Relaxed structures from a DFT study of Al on Si's site at the Frank partial of interstitial type in Si (Fd-3m)

They can include metastable forms and reference structures, such as a clean host or a free molecule. Learned potentials proposed many of the starting structures, and made any amorphous part.

Carriers that the clean core traps (Si624, charge +2), relaxed in r2SCAN:
624
Lattice="20.0514 -20.3168 -0.0005 20.2121 20.3168 -0.0013 0 0 15.3992" pbc="T T T"
Si 25.358 -12.385 0.025
Si 18.646 -9.755 0.02
Si 14.114 -9.167 0.004
Si 20.894 -9.005 0.041
Si 14.132 -6.774 0.043
Si 25.558 6.784 0.04
Si 18.797 9.017 0.038
Si 25.577 9.177 0.001
Si 21.046 9.766 0.016
Si 14.334 12.399 0.021
Si 25.37 -10.04 0.062
Si 27.658 -9.512 0.103
Si 27.652 -7.127 0.119
Si 20.919 -6.654 0.08
Si 29.92 -6.548 0.13
Si 23.198 -5.966 0.101
Si 16.365 -5.899 0.068
Si 23.24 -3.59 0.14
Si 16.379 -3.519 0.118
Si 11.799 -2.817 0.12
Si 18.656 -2.738 0.129
Si 21.032 2.749 0.127
Si 27.891 2.827 0.117
Si 23.31 3.529 0.116
Si 16.449 3.603 0.14
Si 23.324 5.909 0.065
Si 16.492 5.979 0.1
Si 9.772 6.564 0.133
Si 18.772 6.666 0.078
Si 12.04 7.143 0.12
Si 12.034 9.528 0.103
Si 14.322 10.054 0.059
Si 29.935 -4.147 0.175
Si 25.526 -2.882 0.167
Si 18.706 -0.366 0.191
Si 20.981 0.377 0.191
Si 14.163 2.895 0.168
Si 9.758 4.163 0.179
Si 25.515 -0.46 0.277
Si 14.174 0.474 0.279
Si 11.914 -0.297 0.425
Si 27.774 0.309 0.421
Si 8.302 -1.346 1.47
Si 31.389 1.355 1.467
Si 6.015 -1.137 1.595
Si 33.738 -1.114 1.643
Si 33.675 1.151 1.593
Si 35.847 -1.948 1.732
Si 5.96 1.127 1.664
Si 3.851 1.961 1.739
Si 37.817 1.981 1.728
Si 22.09 18.347 1.73
Si 19.942 19.159 1.745
Si 19.752 -19.145 1.751
Si 17.561 -15.994 1.835
Si 6.384 -4.774 1.839
Si 8.502 -3.643 1.839
Si 31.187 3.651 1.836
Si 33.305 4.782 1.835
Si 22.132 16.005 1.833
Si 24.117 -16.053 1.873
Si 19.756 -15.2 1.855
Si 13.079 -13.208 1.868
Si 26.44 -13.244 1.949
Si 19.752 -12.868 1.899
Si 15.262 -12.232 1.888
Si 21.987 -12.138 1.922
Si 15.271 -9.874 1.926
Si 10.805 -9.58 1.89
Si 17.498 -9.016 1.948
Si 10.856 -7.199 1.888
Si 33.329 -4.73 1.895
Si 35.628 -4.25 1.866
Si 6.364 4.745 1.903
Si 28.835 7.207 1.885
Si 22.192 9.026 1.944
Si 28.884 9.587 1.89
Si 24.42 9.883 1.923
Si 17.705 12.15 1.918
Si 24.429 12.24 1.885
Si 19.941 12.879 1.895
Si 26.611 13.216 1.865
Si 13.253 13.259 1.945
Si 19.937 15.21 1.851
Si 28.737 -10.432 2.032
Si 22.007 -9.803 1.963
Si 24.283 -9.176 1.988
Si 30.997 -7.485 2.041
Si 24.304 -6.813 2.023
Si 17.516 -6.655 1.989
Si 26.585 -6.194 2.047
Si 12.976 -6.035 1.971
Si 19.777 -5.879 2.008
Si 12.966 -3.598 2.036
Si 19.809 -3.516 2.05
Si 24.463 2.748 2.048
Si 19.879 3.527 2.048
Si 26.723 3.607 2.031
Si 19.912 5.891 2.006
Si 26.714 6.044 1.968
Si 13.105 6.209 2.048
Si 22.174 6.665 1.986
Si 15.387 6.826 2.022
Si 8.695 7.502 2.043
Si 15.408 9.19 1.986
Si 17.685 9.815 1.96
Si 10.956 10.449 2.031
Si 26.62 -3.787 2.082
Si 28.9 -3.142 2.134
Si 22.097 -2.786 2.068
Si 15.225 -2.737 2.05
Si 22.121 -0.41 2.123
Si 17.567 0.421 2.123
Si 17.592 2.798 2.067
Si 10.79 3.156 2.138
Si 13.07 3.801 2.084
Si 15.301 -0.341 2.176
Si 24.387 0.353 2.175
Si 28.812 -0.704 2.419
Si 10.879 0.718 2.423
Si 8.829 -0.076 3.334
Si 30.864 0.084 3.329
Si 5.038 -1.929 3.543
Si 34.655 1.938 3.539
Si 32.537 -1.581 3.564
Si 2.882 -1.158 3.645
Si 36.81 1.172 3.644
Si 7.161 1.594 3.582
Si 20.765 -18.339 3.679
Si 36.845 -1.143 3.656
Si 2.851 1.157 3.666
Si 18.932 18.35 3.675
Si 20.831 -15.996 3.775
Si 23.05 -15.255 3.801
Si 16.466 -15.229 3.765
Si 16.428 -12.906 3.809
Si 23.076 -12.94 3.844
Si 18.641 -12.097 3.827
Si 11.954 -10.235 3.817
Si 9.707 -6.547 3.803
Si 5.182 -4.22 3.754
Si 9.729 -4.154 3.787
Si 32.251 -3.869 3.817
Si 7.441 3.884 3.825
Si 29.962 4.164 3.783
Si 34.508 4.23 3.752
Si 29.984 6.555 3.801
Si 32.119 7.716 3.795
Si 27.738 10.243 3.815
Si 21.051 12.106 3.824
Si 27.785 12.609 3.795
Si 23.263 12.916 3.806
Si 16.617 12.953 3.84
Si 23.225 15.238 3.764
Si 16.644 15.268 3.794
Si 18.863 16.007 3.771
Si 25.358 -12.385 3.875
Si 25.37 -10.039 3.911
Si 18.646 -9.756 3.87
Si 14.114 -9.167 3.854
Si 20.894 -9.006 3.891
Si 14.132 -6.774 3.893
Si 20.919 -6.654 3.93
Si 16.366 -5.899 3.918
Si 23.324 5.909 3.914
Si 16.492 5.979 3.95
Si 18.772 6.666 3.928
Si 25.558 6.783 3.889
Si 18.797 9.017 3.888
Si 25.578 9.175 3.851
Si 21.046 9.766 3.866
Si 14.322 10.054 3.909
Si 14.334 12.399 3.871
Si 27.658 -9.512 3.953
Si 27.652 -7.127 3.969
Si 29.919 -6.547 3.98
Si 23.198 -5.966 3.951
Si 29.935 -4.146 4.025
Si 23.24 -3.591 3.99
Si 16.379 -3.519 3.968
Si 25.527 -2.882 4.016
Si 11.799 -2.817 3.97
Si 18.656 -2.738 3.978
Si 18.707 -0.366 4.041
Si 20.982 0.377 4.041
Si 21.032 2.749 3.977
Si 27.891 2.827 3.966
Si 14.163 2.895 4.018
Si 23.309 3.53 3.965
Si 16.449 3.603 3.99
Si 9.758 4.163 4.029
Si 9.772 6.564 3.983
Si 12.04 7.143 3.97
Si 12.034 9.527 3.953
Si 25.515 -0.46 4.127
Si 14.174 0.474 4.128
Si 11.914 -0.297 4.274
Si 27.775 0.309 4.27
Si 8.302 -1.345 5.32
Si 31.389 1.355 5.316
Si 6.015 -1.137 5.445
Si 33.676 1.15 5.443
Si 33.737 -1.114 5.494
Si 5.96 1.127 5.514
Si 19.752 -19.145 5.601
Si 35.846 -1.948 5.582
Si 3.851 1.961 5.589
Si 37.817 1.981 5.578
Si 22.09 18.347 5.58
Si 19.942 19.159 5.595
Si 24.117 -16.053 5.723
Si 17.561 -15.994 5.684
Si 19.757 -15.199 5.705
Si 13.08 -13.207 5.718
Si 19.752 -12.868 5.749
Si 15.262 -12.232 5.738
Si 10.806 -9.58 5.74
Si 10.856 -7.199 5.738
Si 6.384 -4.774 5.689
Si 33.329 -4.73 5.745
Si 35.629 -4.25 5.716
Si 8.502 -3.642 5.688
Si 31.187 3.652 5.685
Si 33.305 4.782 5.685
Si 28.835 7.207 5.735
Si 28.884 9.588 5.74
Si 24.429 12.241 5.735
Si 19.941 12.879 5.745
Si 26.612 13.216 5.714
Si 19.936 15.21 5.701
Si 22.132 16.005 5.683
Si 26.44 -13.243 5.799
Si 21.987 -12.138 5.772
Si 15.271 -9.874 5.776
Si 22.007 -9.803 5.813
Si 24.283 -9.176 5.838
Si 17.498 -9.016 5.798
Si 17.516 -6.655 5.839
Si 12.976 -6.035 5.821
Si 6.364 4.745 5.753
Si 26.714 6.044 5.818
Si 22.174 6.665 5.836
Si 22.192 9.026 5.794
Si 15.408 9.19 5.836
Si 17.685 9.815 5.81
Si 24.42 9.883 5.772
Si 17.705 12.15 5.768
Si 13.253 13.259 5.795
Si 28.737 -10.432 5.881
Si 30.997 -7.485 5.89
Si 24.304 -6.812 5.873
Si 26.585 -6.194 5.897
Si 19.777 -5.879 5.858
Si 26.62 -3.787 5.932
Si 12.966 -3.598 5.886
Si 19.809 -3.516 5.899
Si 22.097 -2.785 5.918
Si 15.225 -2.737 5.9
Si 24.464 2.749 5.897
Si 17.592 2.798 5.917
Si 19.879 3.527 5.898
Si 26.723 3.607 5.881
Si 13.07 3.801 5.934
Si 19.912 5.891 5.856
Si 13.105 6.209 5.898
Si 15.387 6.826 5.872
Si 8.695 7.502 5.893
Si 10.956 10.449 5.881
Si 28.9 -3.141 5.984
Si 22.121 -0.409 5.973
Si 15.302 -0.341 6.026
Si 17.568 0.421 5.973
Si 24.387 0.353 6.024
Si 10.79 3.156 5.988
Si 28.812 -0.704 6.269
Si 10.879 0.718 6.273
Si 8.829 -0.076 7.183
Si 30.864 0.087 7.18
Si 5.039 -1.929 7.393
Si 32.537 -1.58 7.414
Si 7.161 1.595 7.432
Si 34.656 1.939 7.389
Si 20.765 -18.339 7.529
Si 2.883 -1.158 7.495
Si 36.845 -1.143 7.505
Si 2.851 1.158 7.515
Si 36.81 1.172 7.494
Si 18.932 18.35 7.525
Si 20.832 -15.996 7.625
Si 16.466 -15.228 7.615
Si 5.182 -4.22 7.604
Si 9.729 -4.154 7.637
Si 29.963 4.164 7.633
Si 34.509 4.231 7.601
Si 32.119 7.716 7.645
Si 27.784 12.61 7.644
Si 23.226 15.238 7.614
Si 16.644 15.268 7.644
Si 18.863 16.007 7.621
Si 23.05 -15.255 7.651
Si 16.429 -12.906 7.659
Si 23.076 -12.94 7.694
Si 25.358 -12.385 7.725
Si 18.641 -12.096 7.677
Si 11.954 -10.235 7.667
Si 18.646 -9.755 7.719
Si 14.114 -9.167 7.704
Si 20.895 -9.005 7.741
Si 14.133 -6.774 7.743
Si 9.707 -6.546 7.652
Si 32.252 -3.869 7.666
Si 7.442 3.884 7.674
Si 29.985 6.555 7.651
Si 25.558 6.785 7.739
Si 18.797 9.017 7.738
Si 25.577 9.177 7.701
Si 21.046 9.766 7.716
Si 27.738 10.245 7.665
Si 21.051 12.107 7.673
Si 14.334 12.4 7.721
Si 23.264 12.916 7.655
Si 16.617 12.953 7.69
Si 25.371 -10.04 7.761
Si 27.658 -9.512 7.803
Si 27.652 -7.127 7.819
Si 20.919 -6.654 7.78
Si 29.92 -6.548 7.83
Si 23.198 -5.966 7.801
Si 16.366 -5.899 7.768
Si 23.24 -3.59 7.84
Si 16.379 -3.518 7.818
Si 11.799 -2.816 7.82
Si 18.657 -2.738 7.828
Si 21.032 2.749 7.827
Si 27.892 2.827 7.816
Si 23.31 3.529 7.815
Si 16.449 3.603 7.84
Si 23.325 5.909 7.764
Si 16.492 5.979 7.8
Si 9.772 6.564 7.833
Si 18.772 6.666 7.778
Si 12.04 7.143 7.819
Si 12.034 9.528 7.803
Si 14.322 10.054 7.759
Si 29.935 -4.147 7.875
Si 25.527 -2.881 7.866
Si 18.707 -0.366 7.891
Si 20.982 0.378 7.891
Si 14.163 2.895 7.868
Si 9.758 4.163 7.879
Si 25.516 -0.46 7.976
Si 14.174 0.474 7.978
Si 11.914 -0.296 8.124
Si 27.776 0.31 8.119
Si 8.303 -1.345 9.17
Si 31.391 1.356 9.166
Si 6.016 -1.137 9.295
Si 33.738 -1.113 9.343
Si 33.677 1.151 9.293
Si 35.847 -1.948 9.432
Si 5.96 1.127 9.363
Si 3.852 1.962 9.439
Si 37.817 1.981 9.428
Si 22.091 18.347 9.43
Si 19.942 19.159 9.445
Si 19.752 -19.145 9.451
Si 17.562 -15.994 9.534
Si 6.384 -4.773 9.539
Si 8.502 -3.642 9.538
Si 31.189 3.653 9.535
Si 33.307 4.783 9.535
Si 22.132 16.005 9.532
Si 24.118 -16.053 9.573
Si 19.757 -15.199 9.555
Si 13.08 -13.207 9.568
Si 26.44 -13.243 9.649
Si 19.752 -12.868 9.599
Si 15.262 -12.231 9.588
Si 21.987 -12.138 9.622
Si 15.272 -9.874 9.626
Si 10.806 -9.579 9.59
Si 17.499 -9.016 9.647
Si 10.856 -7.198 9.588
Si 33.329 -4.729 9.595
Si 35.629 -4.25 9.566
Si 6.364 4.745 9.603
Si 28.835 7.208 9.584
Si 22.193 9.027 9.644
Si 28.884 9.588 9.59
Si 24.42 9.884 9.623
Si 17.705 12.15 9.617
Si 24.429 12.241 9.585
Si 19.941 12.879 9.594
Si 26.611 13.217 9.564
Si 13.253 13.259 9.645
Si 19.937 15.21 9.551
Si 28.737 -10.432 9.731
Si 22.007 -9.802 9.663
Si 24.284 -9.176 9.688
Si 30.997 -7.484 9.74
Si 24.304 -6.812 9.722
Si 17.516 -6.654 9.689
Si 26.585 -6.193 9.747
Si 12.976 -6.035 9.671
Si 19.778 -5.879 9.708
Si 12.966 -3.598 9.735
Si 19.81 -3.515 9.749
Si 15.225 -2.737 9.75
Si 24.464 2.748 9.747
Si 19.88 3.527 9.748
Si 26.724 3.607 9.731
Si 19.912 5.891 9.706
Si 26.715 6.044 9.667
Si 13.105 6.209 9.748
Si 22.174 6.665 9.685
Si 15.387 6.826 9.721
Si 8.695 7.502 9.743
Si 15.408 9.19 9.686
Si 17.685 9.815 9.66
Si 10.956 10.449 9.731
Si 26.621 -3.786 9.782
Si 28.9 -3.141 9.834
Si 22.097 -2.785 9.767
Si 22.122 -0.409 9.823
Si 17.567 0.421 9.823
Si 17.592 2.798 9.767
Si 10.79 3.157 9.838
Si 13.07 3.801 9.783
Si 15.302 -0.341 9.876
Si 24.388 0.353 9.874
Si 28.813 -0.704 10.118
Si 10.879 0.718 10.123
Si 8.829 -0.075 11.033
Si 30.863 0.086 11.028
Si 5.039 -1.928 11.242
Si 34.657 1.939 11.239
Si 32.537 -1.58 11.263
Si 2.883 -1.158 11.345
Si 36.811 1.172 11.343
Si 7.161 1.595 11.282
Si 20.765 -18.338 11.378
Si 36.846 -1.143 11.355
Si 2.852 1.158 11.365
Si 18.932 18.349 11.375
Si 20.832 -15.995 11.475
Si 23.05 -15.255 11.501
Si 16.467 -15.229 11.465
Si 16.429 -12.906 11.509
Si 23.077 -12.94 11.544
Si 18.641 -12.097 11.527
Si 11.954 -10.234 11.517
Si 9.707 -6.546 11.502
Si 5.182 -4.219 11.454
Si 9.729 -4.154 11.487
Si 32.252 -3.868 11.516
Si 7.442 3.884 11.524
Si 29.963 4.165 11.483
Si 34.51 4.23 11.451
Si 29.985 6.556 11.5
Si 32.119 7.717 11.495
Si 27.738 10.244 11.515
Si 21.051 12.107 11.523
Si 27.785 12.61 11.494
Si 23.263 12.916 11.505
Si 16.617 12.953 11.539
Si 23.225 15.238 11.464
Si 16.644 15.268 11.494
Si 18.863 16.007 11.471
Si 25.359 -12.385 11.574
Si 25.371 -10.039 11.611
Si 18.646 -9.756 11.569
Si 14.114 -9.166 11.554
Si 20.894 -9.006 11.591
Si 14.133 -6.774 11.593
Si 20.918 -6.655 11.63
Si 16.366 -5.898 11.617
Si 23.325 5.91 11.614
Si 16.492 5.979 11.649
Si 18.772 6.666 11.628
Si 25.559 6.783 11.589
Si 18.797 9.017 11.588
Si 25.578 9.176 11.551
Si 21.046 9.766 11.566
Si 14.322 10.054 11.609
Si 14.334 12.4 11.57
Si 27.658 -9.511 11.653
Si 27.652 -7.127 11.668
Si 29.919 -6.547 11.68
Si 23.198 -5.967 11.65
Si 29.935 -4.146 11.725
Si 23.24 -3.591 11.689
Si 16.379 -3.518 11.668
Si 25.526 -2.881 11.716
Si 11.799 -2.817 11.67
Si 18.657 -2.737 11.678
Si 18.707 -0.365 11.741
Si 20.982 0.378 11.74
Si 21.032 2.749 11.677
Si 27.891 2.826 11.666
Si 14.163 2.895 11.717
Si 23.31 3.53 11.665
Si 16.45 3.603 11.689
Si 9.758 4.163 11.729
Si 9.772 6.564 11.683
Si 12.04 7.143 11.669
Si 12.034 9.528 11.652
Si 25.516 -0.46 11.827
Si 14.174 0.474 11.828
Si 11.914 -0.297 11.974
Si 27.776 0.31 11.969
Si 8.303 -1.345 13.02
Si 31.389 1.355 13.015
Si 6.016 -1.137 13.145
Si 33.675 1.151 13.143
Si 33.738 -1.113 13.192
Si 5.96 1.127 13.213
Si 19.753 -19.145 13.3
Si 35.847 -1.948 13.281
Si 3.852 1.962 13.289
Si 37.818 1.981 13.278
Si 22.091 18.347 13.28
Si 19.943 19.159 13.295
Si 24.118 -16.053 13.423
Si 17.562 -15.994 13.384
Si 19.757 -15.199 13.405
Si 13.08 -13.207 13.417
Si 19.752 -12.868 13.448
Si 15.262 -12.232 13.437
Si 10.805 -9.579 13.44
Si 10.856 -7.199 13.438
Si 6.384 -4.773 13.388
Si 33.329 -4.729 13.445
Si 35.629 -4.25 13.415
Si 8.502 -3.643 13.388
Si 31.188 3.652 13.385
Si 33.306 4.783 13.384
Si 28.835 7.208 13.434
Si 28.884 9.588 13.439
Si 24.429 12.241 13.434
Si 19.941 12.879 13.444
Si 26.611 13.217 13.414
Si 19.937 15.21 13.401
Si 22.132 16.005 13.383
Si 26.44 -13.244 13.499
Si 21.987 -12.138 13.472
Si 15.271 -9.874 13.476
Si 22.007 -9.802 13.513
Si 24.284 -9.176 13.538
Si 17.499 -9.016 13.497
Si 17.516 -6.654 13.539
Si 12.976 -6.035 13.521
Si 6.364 4.745 13.453
Si 26.715 6.044 13.518
Si 22.174 6.665 13.535
Si 22.192 9.026 13.494
Si 15.408 9.19 13.536
Si 17.685 9.815 13.51
Si 24.42 9.883 13.472
Si 17.705 12.15 13.467
Si 13.253 13.259 13.494
Si 28.737 -10.432 13.581
Si 30.997 -7.485 13.59
Si 24.304 -6.813 13.572
Si 26.585 -6.194 13.597
Si 19.777 -5.879 13.558
Si 26.62 -3.787 13.631
Si 12.966 -3.598 13.585
Si 19.809 -3.515 13.599
Si 22.097 -2.785 13.617
Si 15.225 -2.737 13.6
Si 24.464 2.748 13.597
Si 17.592 2.798 13.617
Si 19.88 3.527 13.598
Si 26.723 3.607 13.582
Si 13.07 3.801 13.633
Si 19.912 5.89 13.556
Si 13.105 6.209 13.598
Si 15.387 6.826 13.571
Si 8.695 7.502 13.593
Si 10.956 10.449 13.58
Si 28.899 -3.141 13.684
Si 22.121 -0.409 13.673
Si 15.301 -0.341 13.726
Si 17.567 0.421 13.673
Si 24.387 0.353 13.724
Si 10.79 3.156 13.688
Si 28.813 -0.703 13.97
Si 10.879 0.718 13.972
Si 8.829 -0.076 14.883
Si 30.865 0.085 14.878
Si 5.038 -1.929 15.092
Si 32.538 -1.581 15.113
Si 7.161 1.595 15.132
Si 34.655 1.939 15.089
Si 20.765 -18.339 15.228
Si 2.883 -1.158 15.195
Si 36.845 -1.144 15.205
Si 2.851 1.158 15.215
Si 36.81 1.172 15.193
Si 18.932 18.35 15.224
Si 20.831 -15.996 15.325
Si 16.466 -15.229 15.314
Si 5.182 -4.22 15.303
Si 9.728 -4.154 15.337
Si 29.963 4.164 15.333
Si 34.509 4.231 15.301
Si 29.985 6.555 15.35
Si 32.119 7.716 15.344
Si 27.784 12.61 15.344
Si 23.226 15.238 15.313
Si 16.644 15.268 15.344
Si 18.863 16.007 15.321
Si 23.05 -15.256 15.35
Si 16.429 -12.906 15.359
Si 23.076 -12.94 15.394
Si 18.641 -12.096 15.377
Si 11.954 -10.235 15.367
Si 9.707 -6.546 15.352
Si 32.251 -3.869 15.366
Si 7.442 3.884 15.374
Si 27.738 10.244 15.365
Si 21.051 12.106 15.373
Si 23.264 12.915 15.355
Si 16.616 12.953 15.389
